Relaxed surfaces of Co3GaN (Pm-3m)

Miller indices refer to the conventional cell with roughly a = 3.7 Å. A slab's termination, or an adsorbate's site, needn't be the most stable one. Unless it was free, the lattice is the bulk crystal's, which may come from another functional.

A (100) slab (9 Co, 3 Ga and 3 N atoms, net moment 10.2 μB), relaxed in r2SCAN with the first 5 atoms held:
15
Lattice="3.7222 0 0 0 3.7222 0 0 0 23.3255" pbc="T T F"
Ga 0 0 10.732
Co 1.861 1.861 10.732
Co 1.861 0 12.593
Co 0 1.861 12.593
N 1.861 1.861 12.593
Ga 0 0 6.978
Co 1.861 1.861 7.037
N 1.861 1.861 8.824
Co 1.861 0 8.926
Co 0 1.861 8.926
Ga 0 0 14.485
Co 1.861 1.861 14.457
Co 1.861 0 16.192
Co 0 1.861 16.192
N 1.861 1.861 16.385

A (111) slab (30 Co, 10 Ga and 10 N atoms, net moment 40.4 μB), relaxed in r2SCAN:
50
Lattice="5.264 0 0 0 9.1175 0 0 0 24.7651" pbc="T T F"
N 0 9.116 7.025
Ga 0 3.087 7.992
Co 1.242 0.731 8.079
Co 4.022 0.731 8.079
Ga 2.632 7.551 8.051
Co 0 7.69 8.098
Co 2.632 3.146 8.173
Co 1.416 5.254 8.178
Co 3.848 5.254 8.178
N 2.632 1.5 9.087
N 0 6.091 9.086
Ga 0 0.002 10.246
Co 2.632 0.002 10.21
Co 1.331 2.272 10.244
Co 3.933 2.272 10.244
Co 1.306 6.822 10.247
Co 3.958 6.822 10.247
Co 0 4.583 10.273
Ga 2.632 4.555 10.301
N 0 3.039 11.276
N 2.632 7.599 11.281
Co 0 1.52 12.383
Ga 2.632 1.52 12.383
Co 1.316 3.786 12.392
Co 3.948 3.786 12.392
Ga 0 6.078 12.383
Co 2.632 6.078 12.383
Co 1.316 8.37 12.373
Co 3.948 8.37 12.373
N 0 0 13.489
N 2.632 4.558 13.485
Co 1.331 0.767 14.521
Co 3.933 0.767 14.521
Ga 0 3.037 14.519
Co 1.306 5.335 14.518
Co 3.958 5.335 14.518
Co 0 7.573 14.492
Ga 2.632 7.601 14.464
Co 2.632 3.037 14.555
N 2.632 1.539 15.678
N 0 6.066 15.679
Co 1.416 6.903 16.588
Co 3.848 6.903 16.588
Co 2.632 9.011 16.592
Co 1.242 2.308 16.686
Co 4.022 2.308 16.686
Co 0 4.466 16.667
Ga 2.632 4.606 16.714
Ga 0 9.07 16.773
N 0 3.04 17.74

A (310) slab (54 Co, 18 Ga and 18 N atoms, net moment 67.2 μB), relaxed in r2SCAN:
90
Lattice="7.4444 0 0 0 11.7707 0 0 0 24.6136" pbc="T T F"
Co 5.583 5.716 7.308
Co 1.861 0.714 7.496
N 5.583 10.533 7.529
N 1.861 10.582 7.529
Ga 0.228 4.658 7.559
Ga 3.494 4.658 7.559
Co 3.75 10.682 7.732
Co 7.416 10.682 7.732
Co 1.861 2.977 8.208
Co 5.583 3.288 8.197
Co 1.861 8.855 8.235
Co 5.583 8.894 8.296
Ga 3.88 1.365 8.584
Ga 7.287 1.365 8.584
N 5.583 7.058 8.597
N 1.861 7.063 8.685
Co 0.005 6.991 8.814
Co 3.717 6.991 8.814
Co 5.583 11.2 9.282
Co 1.861 11.04 9.407
Co 1.861 5.338 9.456
Co 5.583 5.4 9.652
Ga 0.001 9.366 9.924
Ga 3.722 9.366 9.924
Co 0.006 3.537 10.046
Co 3.716 3.537 10.046
N 1.861 3.553 9.97
N 5.583 3.588 10.007
Co 5.583 1.756 10.389
Co 1.861 1.748 10.464
Co 1.861 7.695 10.512
Co 5.583 7.721 10.5
N 5.583 0.02 11.063
Ga 0.035 5.912 11.138
Ga 3.687 5.912 11.138
Co 3.73 11.744 11.136
Co 7.437 11.744 11.136
N 1.861 11.768 11.095
Co 5.583 10.017 11.711
Co 5.583 3.957 11.819
Co 1.861 4.061 11.777
Co 1.861 10.041 11.835
Ga 0 2.354 12.307
Ga 3.722 2.354 12.307
Co 0 8.239 12.307
N 1.861 8.238 12.31
Co 3.722 8.239 12.307
N 5.583 8.241 12.303
Co 5.583 0.647 12.837
Co 1.861 0.751 12.795
Co 5.583 6.438 12.778
Co 1.861 6.462 12.902
Co 0.008 4.735 13.478
Co 3.715 4.735 13.478
N 5.583 4.711 13.519
Ga 3.758 10.567 13.475
Ga 7.409 10.567 13.475
N 1.861 4.688 13.55
Co 5.583 2.961 14.15
Co 1.861 8.758 14.114
Co 5.583 8.784 14.102
Co 1.861 2.952 14.225
N 1.861 1.12 14.606
Co 3.729 1.171 14.568
N 5.583 1.155 14.643
Co 7.438 1.171 14.568
Ga -0.001 7.113 14.689
Ga 3.723 7.113 14.689
Co 1.861 11.079 14.962
Co 5.583 5.439 15.207
Co 5.583 11.141 15.157
Co 1.861 5.278 15.332
Co 3.728 9.488 15.8
Co 7.439 9.488 15.8
N 5.583 9.416 15.929
Ga 0.157 3.343 16.03
Ga 3.565 3.343 16.03
N 1.861 9.421 16.017
Co 1.861 7.585 16.318
Co 1.861 1.42 16.417
Co 5.583 1.731 16.406
Co 5.583 7.624 16.379
Co 0.028 5.797 16.881
Co 3.694 5.797 16.881
Ga 3.95 0.051 17.054
Ga 7.217 0.051 17.054
Co 5.583 3.995 17.118
N 1.861 5.946 17.085
N 5.583 5.897 17.084
Co 1.861 10.763 17.306

A (211) slab (21 Co, 7 Ga and 7 N atoms, net moment 25.5 μB), relaxed in r2SCAN with the first 12 atoms held:
35
Lattice="5.264 0 0 0 6.4471 0 0 0 24.6571" pbc="T T F"
Co 1.316 4.298 10.809
Co 3.948 4.298 10.809
Co 0 0 11.569
Ga 2.632 0 11.569
N 2.632 3.224 11.569
Co 1.316 2.149 12.329
Co 3.948 2.149 12.329
N 0 1.075 13.088
Ga 0 4.298 13.088
Co 2.632 4.298 13.088
Co 1.316 0 13.848
Co 3.948 0 13.848
Ga 0 0.055 7.046
Co 2.632 6.236 7.177
Co 1.199 2.168 7.893
Co 4.065 2.168 7.893
Ga 2.632 4.192 8.408
N 2.632 1.112 8.454
Co 0 4.317 8.464
Co 1.346 0.019 9.367
Co 3.918 0.019 9.367
N 0 5.373 10.012
Ga 0 2.165 10.066
Co 2.632 2.162 10.053
Co 0 2.237 14.548
Ga 2.632 2.184 14.552
N 2.632 5.342 14.67
Co 1.232 4.318 15.369
Co 4.032 4.318 15.369
Co 2.632 0.103 16.102
Ga 0 6.441 16.099
N 0 3.217 16.243
Co 1.321 2.004 16.665
Co 3.943 2.004 16.665
N 2.632 1.234 17.522

A (100) slab with H added as an adsorbate (36 Co, 12 Ga, 1 H and 12 N atoms, net moment 43.5 μB), relaxed in r2SCAN with the first 32 atoms held:
61
Lattice="7.4444 0 0 0 7.4444 0 0 0 23.3255" pbc="T T F"
N 1.861 1.861 5.691
N 5.583 1.861 5.691
N 1.861 5.583 5.691
N 5.583 5.583 5.691
Co 1.861 0 5.884
Co 5.583 0 5.884
Co 0 1.861 5.884
Co 3.722 1.861 5.884
Co 1.861 3.722 5.884
Co 5.583 3.722 5.884
Co 0 5.583 5.884
Co 3.722 5.583 5.884
Ga 0 0 7.59
Ga 3.722 0 7.59
Co 1.861 1.861 7.619
Co 5.583 1.861 7.619
Ga 0 3.722 7.59
Ga 3.722 3.722 7.59
Co 1.861 5.583 7.619
Co 5.583 5.583 7.619
Co 1.861 0 9.482
Co 5.583 0 9.482
Co 0 1.861 9.482
N 1.861 1.861 9.482
Co 3.722 1.861 9.482
N 5.583 1.861 9.482
Co 1.861 3.722 9.482
Co 5.583 3.722 9.482
Co 0 5.583 9.482
N 1.861 5.583 9.482
Co 3.722 5.583 9.482
N 5.583 5.583 9.482
Ga 0.006 0.006 11.348
Ga 3.716 0.006 11.348
Co 5.583 1.861 11.34
Ga 0.006 3.716 11.348
Ga 3.716 3.716 11.348
Co 1.861 5.583 11.34
Co 5.583 5.583 11.332
Co 1.861 1.861 11.354
Co 5.583 3.73 13.094
Co 3.73 5.583 13.094
Co 7.437 5.583 13.094
Co 5.583 7.437 13.094
N 1.861 1.861 13.227
Co 3.729 1.861 13.241
N 5.583 1.861 13.219
Co 7.437 1.861 13.241
Co 1.861 3.729 13.241
N 1.861 5.583 13.219
Co 1.861 7.437 13.241
N 5.583 5.583 13.295
Ga 0.03 0.03 15.115
Ga 3.692 0.03 15.115
Co 1.861 1.861 15.12
Co 5.583 1.861 15.082
Ga 0.03 3.692 15.115
Ga 3.692 3.692 15.115
Co 1.861 5.583 15.082
Co 5.583 5.583 15.121
H 1.861 1.861 16.629

A (100) slab with H added as an adsorbate (36 Co, 12 Ga, 1 H and 12 N atoms, net moment 44.2 μB), relaxed in r2SCAN with the first 32 atoms held:
61
Lattice="7.4444 0 0 0 7.4444 0 0 0 23.3255" pbc="T T F"
N 1.861 1.861 5.691
N 5.583 1.861 5.691
N 1.861 5.583 5.691
N 5.583 5.583 5.691
Co 1.861 0 5.884
Co 5.583 0 5.884
Co 0 1.861 5.884
Co 3.722 1.861 5.884
Co 1.861 3.722 5.884
Co 5.583 3.722 5.884
Co 0 5.583 5.884
Co 3.722 5.583 5.884
Ga 0 0 7.59
Ga 3.722 0 7.59
Co 1.861 1.861 7.619
Co 5.583 1.861 7.619
Ga 0 3.722 7.59
Ga 3.722 3.722 7.59
Co 1.861 5.583 7.619
Co 5.583 5.583 7.619
Co 1.861 0 9.482
Co 5.583 0 9.482
Co 0 1.861 9.482
N 1.861 1.861 9.482
Co 3.722 1.861 9.482
N 5.583 1.861 9.482
Co 1.861 3.722 9.482
Co 5.583 3.722 9.482
Co 0 5.583 9.482
N 1.861 5.583 9.482
Co 3.722 5.583 9.482
N 5.583 5.583 9.482
Ga 7.439 0.01 11.331
Co 5.603 1.797 11.346
Co 1.845 1.877 11.342
Ga 0.006 3.716 11.336
Ga 3.713 3.727 11.331
Co 1.926 5.563 11.346
Co 5.522 5.644 11.357
Ga 3.723 7.443 11.351
Co 5.548 3.708 13.031
Co 0.014 5.618 13.031
Co 1.852 0.003 13.11
Co 3.72 1.871 13.11
N 1.851 1.871 13.215
N 5.589 1.851 13.231
Co 7.439 1.863 13.245
Co 1.859 3.727 13.245
N 1.871 5.577 13.231
N 5.593 5.573 13.249
Co 3.733 5.594 13.357
Co 5.573 7.434 13.357
Ga 3.687 0.035 15.082
Ga 7.41 0.047 15.089
Co 1.933 1.789 15.074
Co 5.424 2.096 15.061
Ga 3.676 3.757 15.089
Co 5.981 5.186 15.059
Co 1.626 5.743 15.061
Ga 0.219 3.504 15.332
H 1.343 2.379 16.418

A (100) slab with H added as an adsorbate (36 Co, 12 Ga, 1 H and 12 N atoms, net moment 41 μB), relaxed in r2SCAN with the first 28 atoms held:
61
Lattice="7.4444 0 0 0 7.4444 0 0 0 23.3255" pbc="T T F"
Ga 0 0 5.728
Ga 3.722 0 5.728
Ga 0 3.722 5.728
Ga 3.722 3.722 5.728
Co 1.861 1.861 5.787
Co 5.583 1.861 5.787
Co 1.861 5.583 5.787
Co 5.583 5.583 5.787
N 1.861 1.861 7.574
N 5.583 1.861 7.574
N 1.861 5.583 7.574
N 5.583 5.583 7.574
Co 1.861 0 7.676
Co 5.583 0 7.676
Co 0 1.861 7.676
Co 3.722 1.861 7.676
Co 1.861 3.722 7.676
Co 5.583 3.722 7.676
Co 0 5.583 7.676
Co 3.722 5.583 7.676
Ga 0 0 9.482
Ga 3.722 0 9.482
Co 1.861 1.861 9.482
Co 5.583 1.861 9.482
Ga 0 3.722 9.482
Ga 3.722 3.722 9.482
Co 1.861 5.583 9.482
Co 5.583 5.583 9.482
Co 0 1.855 11.32
N 1.863 1.86 11.348
N 5.582 1.86 11.348
Co 1.868 3.722 11.32
Co 5.577 3.722 11.32
Co 0 5.59 11.32
N 1.863 5.585 11.348
N 5.582 5.585 11.348
Co 1.863 0 11.352
Co 5.581 0 11.352
Co 3.722 1.859 11.352
Co 3.722 5.586 11.352
Ga 0 3.722 13.122
Ga 0 0 13.234
Ga 3.722 0 13.236
Co 1.844 1.878 13.215
Co 5.6 1.878 13.215
Ga 3.722 3.722 13.234
Co 1.844 5.567 13.215
Co 5.6 5.567 13.215
Co 1.834 0 14.929
Co 5.611 0 14.929
Co 3.722 1.889 14.929
Co 3.722 5.556 14.929
Co 0 1.913 14.986
Co 1.81 3.722 14.986
Co 5.635 3.722 14.986
Co 0 5.532 14.986
N 1.869 1.854 15.145
N 5.576 1.854 15.145
N 1.869 5.591 15.145
N 5.576 5.591 15.145
H 0 3.722 15.4

A (100) slab (36 Co, 12 Ga and 12 N atoms, net moment 43.4 μB), relaxed in r2SCAN with the first 32 atoms held:
60
Lattice="7.4444 0 0 0 7.4444 0 0 0 23.3255" pbc="T T F"
N 1.861 1.861 5.691
N 5.583 1.861 5.691
N 1.861 5.583 5.691
N 5.583 5.583 5.691
Co 1.861 0 5.884
Co 5.583 0 5.884
Co 0 1.861 5.884
Co 3.722 1.861 5.884
Co 1.861 3.722 5.884
Co 5.583 3.722 5.884
Co 0 5.583 5.884
Co 3.722 5.583 5.884
Ga 0 0 7.59
Ga 3.722 0 7.59
Co 1.861 1.861 7.619
Co 5.583 1.861 7.619
Ga 0 3.722 7.59
Ga 3.722 3.722 7.59
Co 1.861 5.583 7.619
Co 5.583 5.583 7.619
Co 1.861 0 9.482
Co 5.583 0 9.482
Co 0 1.861 9.482
N 1.861 1.861 9.482
Co 3.722 1.861 9.482
N 5.583 1.861 9.482
Co 1.861 3.722 9.482
Co 5.583 3.722 9.482
Co 0 5.583 9.482
N 1.861 5.583 9.482
Co 3.722 5.583 9.482
N 5.583 5.583 9.482
Ga 7.439 0.006 11.335
Co 5.592 1.794 11.347
Co 1.856 1.867 11.337
Ga 0.007 3.716 11.333
Ga 3.716 3.727 11.335
Co 1.928 5.575 11.347
Ga 3.721 0.001 11.351
Co 5.52 5.647 11.36
Co 5.567 3.721 13.045
Co 0.001 5.6 13.045
Co 3.728 1.872 13.125
Co 1.85 7.439 13.125
N 1.86 1.862 13.222
N 5.592 1.851 13.228
Co 7.443 1.862 13.198
Co 1.86 3.723 13.198
N 1.871 5.574 13.228
N 5.582 5.585 13.247
Co 3.728 5.589 13.388
Co 5.578 7.439 13.388
Co 1.925 1.798 15.017
Ga 3.67 0.053 15.079
Ga 7.433 0.065 15.126
Co 5.519 2.121 15.056
Ga 3.657 3.733 15.126
Co 5.94 5.227 15.052
Co 1.602 5.648 15.056
Ga 0.185 3.537 15.295

A (100) slab with S added as an adsorbate (36 Co, 12 Ga, 12 N and 1 S atoms, net moment 42.8 μB), relaxed in r2SCAN with the first 32 atoms held:
61
Lattice="7.4444 0 0 0 7.4444 0 0 0 23.3255" pbc="T T F"
N 1.861 1.861 5.691
N 5.583 1.861 5.691
N 1.861 5.583 5.691
N 5.583 5.583 5.691
Co 1.861 0 5.884
Co 5.583 0 5.884
Co 0 1.861 5.884
Co 3.722 1.861 5.884
Co 1.861 3.722 5.884
Co 5.583 3.722 5.884
Co 0 5.583 5.884
Co 3.722 5.583 5.884
Ga 0 0 7.59
Ga 3.722 0 7.59
Co 1.861 1.861 7.619
Co 5.583 1.861 7.619
Ga 0 3.722 7.59
Ga 3.722 3.722 7.59
Co 1.861 5.583 7.619
Co 5.583 5.583 7.619
Co 1.861 0 9.482
Co 5.583 0 9.482
Co 0 1.861 9.482
N 1.861 1.861 9.482
Co 3.722 1.861 9.482
N 5.583 1.861 9.482
Co 1.861 3.722 9.482
Co 5.583 3.722 9.482
Co 0 5.583 9.482
N 1.861 5.583 9.482
Co 3.722 5.583 9.482
N 5.583 5.583 9.482
Ga 0.015 0 11.341
Ga 3.707 0 11.341
Co 5.583 1.863 11.334
Co 5.583 5.582 11.334
Co 1.861 1.892 11.354
Ga 0.011 3.722 11.356
Ga 3.712 3.722 11.356
Co 1.861 5.553 11.354
Co 5.583 0 13.133
Co -0.001 1.855 13.136
Co 3.723 1.855 13.136
Co -0.001 5.59 13.136
Co 3.723 5.59 13.136
Co 1.861 0 13.189
N 5.583 1.864 13.215
Co 5.583 3.722 13.159
N 5.583 5.58 13.215
N 1.861 1.857 13.259
Co 1.861 3.722 13.281
N 1.861 5.587 13.259
Co 5.583 1.832 15.027
Co 5.583 5.612 15.027
Co 1.861 1.786 15.111
Ga 3.778 3.722 15.099
Ga 7.389 3.722 15.099
Co 1.861 5.658 15.111
Ga 3.845 0 15.181
Ga 7.322 0 15.181
S 1.861 0 16.629

A (100) slab (36 Co, 12 Ga and 12 N atoms, net moment 42.6 μB), relaxed in r2SCAN with the first 32 atoms held:
60
Lattice="7.4444 0 0 0 7.4444 0 0 0 23.3255" pbc="T T F"
N 1.861 1.861 5.691
N 5.583 1.861 5.691
N 1.861 5.583 5.691
N 5.583 5.583 5.691
Co 1.861 0 5.884
Co 5.583 0 5.884
Co 0 1.861 5.884
Co 3.722 1.861 5.884
Co 1.861 3.722 5.884
Co 5.583 3.722 5.884
Co 0 5.583 5.884
Co 3.722 5.583 5.884
Ga 0 0 7.59
Ga 3.722 0 7.59
Co 1.861 1.861 7.619
Co 5.583 1.861 7.619
Ga 0 3.722 7.59
Ga 3.722 3.722 7.59
Co 1.861 5.583 7.619
Co 5.583 5.583 7.619
Co 1.861 0 9.482
Co 5.583 0 9.482
Co 0 1.861 9.482
N 1.861 1.861 9.482
Co 3.722 1.861 9.482
N 5.583 1.861 9.482
Co 1.861 3.722 9.482
Co 5.583 3.722 9.482
Co 0 5.583 9.482
N 1.861 5.583 9.482
Co 3.722 5.583 9.482
N 5.583 5.583 9.482
Ga 0.004 0 11.338
Ga 3.718 0 11.338
Co 5.583 1.842 11.338
Ga 3.724 3.722 11.349
Ga 7.443 3.722 11.349
Co 5.583 5.602 11.338
Co 1.861 1.941 11.352
Co 1.861 5.504 11.352
Co 1.861 0 13.074
Co 0 1.864 13.13
Co 3.722 1.864 13.13
Co 5.583 3.722 13.146
Co 0 5.58 13.13
Co 3.722 5.58 13.13
Co 5.583 0 13.209
N 5.583 1.862 13.229
N 5.583 5.582 13.229
N 1.861 1.857 13.251
N 1.861 5.588 13.251
Co 1.861 3.722 13.409
Co 5.583 1.893 15.037
Co 5.583 5.551 15.037
Co 1.861 1.561 15.075
Ga 3.762 3.722 15.078
Ga 7.405 3.722 15.078
Co 1.861 5.883 15.075
Ga 3.83 0 15.19
Ga 7.336 0 15.19

A (100) slab with S added as an adsorbate (36 Co, 12 Ga, 12 N and 1 S atoms, net moment 43 μB), relaxed in r2SCAN with the first 32 atoms held:
61
Lattice="7.4444 0 0 0 7.4444 0 0 0 23.3255" pbc="T T F"
N 1.861 1.861 5.691
N 5.583 1.861 5.691
N 1.861 5.583 5.691
N 5.583 5.583 5.691
Co 1.861 0 5.884
Co 5.583 0 5.884
Co 0 1.861 5.884
Co 3.722 1.861 5.884
Co 1.861 3.722 5.884
Co 5.583 3.722 5.884
Co 0 5.583 5.884
Co 3.722 5.583 5.884
Ga 0 0 7.59
Ga 3.722 0 7.59
Co 1.861 1.861 7.619
Co 5.583 1.861 7.619
Ga 0 3.722 7.59
Ga 3.722 3.722 7.59
Co 1.861 5.583 7.619
Co 5.583 5.583 7.619
Co 1.861 0 9.482
Co 5.583 0 9.482
Co 0 1.861 9.482
N 1.861 1.861 9.482
Co 3.722 1.861 9.482
N 5.583 1.861 9.482
Co 1.861 3.722 9.482
Co 5.583 3.722 9.482
Co 0 5.583 9.482
N 1.861 5.583 9.482
Co 3.722 5.583 9.482
N 5.583 5.583 9.482
Co 1.805 1.814 11.321
Co 5.639 1.813 11.32
Ga 0 3.741 11.333
Ga 3.722 3.758 11.311
Co 1.944 5.636 11.375
Co 5.5 5.637 11.376
Ga 0 7.418 11.358
Ga 3.722 7.428 11.364
Co 3.722 1.867 12.979
Co 1.903 3.729 13.029
Co 5.542 3.728 13.029
Co 0 5.566 13.095
Co 1.845 0.012 13.234
Co 5.599 0.012 13.236
Co 0 1.881 13.166
N 1.872 1.881 13.191
N 5.572 1.881 13.192
N 1.851 5.587 13.324
N 5.594 5.586 13.323
Co 3.723 5.612 13.529
Ga 3.722 0.207 15.036
Co 1.99 1.978 14.971
Co 5.455 1.979 14.971
Ga 3.722 3.672 15.126
Co 1.489 4.925 15.14
Co 5.956 4.924 15.139
Ga 0.001 0.342 15.194
Ga 0.001 3.031 15.675
S 0 5.908 16.546

A (100) slab (36 Co, 12 Ga and 12 N atoms, net moment 43.5 μB), relaxed in r2SCAN with the first 32 atoms held:
60
Lattice="7.4444 0 0 0 7.4444 0 0 0 23.3255" pbc="T T F"
N 1.861 1.861 5.691
N 5.583 1.861 5.691
N 1.861 5.583 5.691
N 5.583 5.583 5.691
Co 1.861 0 5.884
Co 5.583 0 5.884
Co 0 1.861 5.884
Co 3.722 1.861 5.884
Co 1.861 3.722 5.884
Co 5.583 3.722 5.884
Co 0 5.583 5.884
Co 3.722 5.583 5.884
Ga 0 0 7.59
Ga 3.722 0 7.59
Co 1.861 1.861 7.619
Co 5.583 1.861 7.619
Ga 0 3.722 7.59
Ga 3.722 3.722 7.59
Co 1.861 5.583 7.619
Co 5.583 5.583 7.619
Co 1.861 0 9.482
Co 5.583 0 9.482
Co 0 1.861 9.482
N 1.861 1.861 9.482
Co 3.722 1.861 9.482
N 5.583 1.861 9.482
Co 1.861 3.722 9.482
Co 5.583 3.722 9.482
Co 0 5.583 9.482
N 1.861 5.583 9.482
Co 3.722 5.583 9.482
N 5.583 5.583 9.482
Ga 0 0.004 11.345
Co 1.841 1.816 11.34
Co 5.604 1.816 11.34
Ga 0 3.711 11.33
Ga 3.722 3.733 11.323
Ga 3.722 0 11.358
Co 1.935 5.629 11.356
Co 5.51 5.63 11.356
Co 0 5.585 13.03
Co 3.722 1.871 13.074
Co 1.892 3.721 13.085
Co 5.553 3.721 13.085
Co 0 1.883 13.215
N 1.857 1.861 13.222
N 5.587 1.86 13.222
N 1.872 5.577 13.242
N 5.572 5.576 13.241
Co 1.841 7.436 13.272
Co 5.604 7.436 13.273
Co 3.723 5.624 13.469
Co 1.976 1.976 15.03
Co 5.469 1.977 15.03
Ga 0.001 0.033 15.111
Ga 3.722 0.128 15.065
Ga 3.722 3.763 15.149
Co 1.494 5.3 15.057
Co 5.951 5.299 15.056
Ga 0.001 3.414 15.386
